Relaxed surfaces of Nb3S4 (P-1)

Miller indices refer to the conventional cell with roughly a = 6.7 Å, b = 6.9 Å, c = 6.9 Å, alpha = 62.6°, beta = 76.0°, gamma = 61.2°. A slab's termination, or an adsorbate's site, needn't be the most stable one. Unless it was free, the lattice is the bulk crystal's, which may come from another functional.

A (011) slab (12 Nb and 16 S atoms), relaxed in r2SCAN+rVV10:
28
Lattice="6.6927 0 0 1.6618 6.9467 0 0 0 23.4445" pbc="T T F"
S 6.68 6.842 7.369
S 3.344 6.757 7.514
S 1.659 3.468 7.757
S 5.043 3.464 7.755
Nb 3.344 1.708 8.077
Nb 6.703 1.681 8.088
Nb 1.47 5.674 9.019
Nb 5.216 5.657 9.008
Nb 1.677 2.624 10.13
Nb 5.017 2.65 10.143
S 3.366 0.851 10.332
S 6.672 0.851 10.351
S 3.344 4.625 10.586
S 6.694 4.56 10.679
S 1.67 2.653 12.765
S 5.021 2.588 12.858
S 1.693 6.361 13.093
S 4.998 6.362 13.112
Nb 3.348 4.562 13.302
Nb 6.688 4.588 13.315
Nb 6.894 1.538 14.425
Nb 3.149 1.556 14.437
Nb 1.662 5.532 15.356
Nb 5.021 5.505 15.367
S 3.322 3.748 15.689
S 6.706 3.745 15.687
S 5.02 0.456 15.931
S 1.684 0.371 16.075
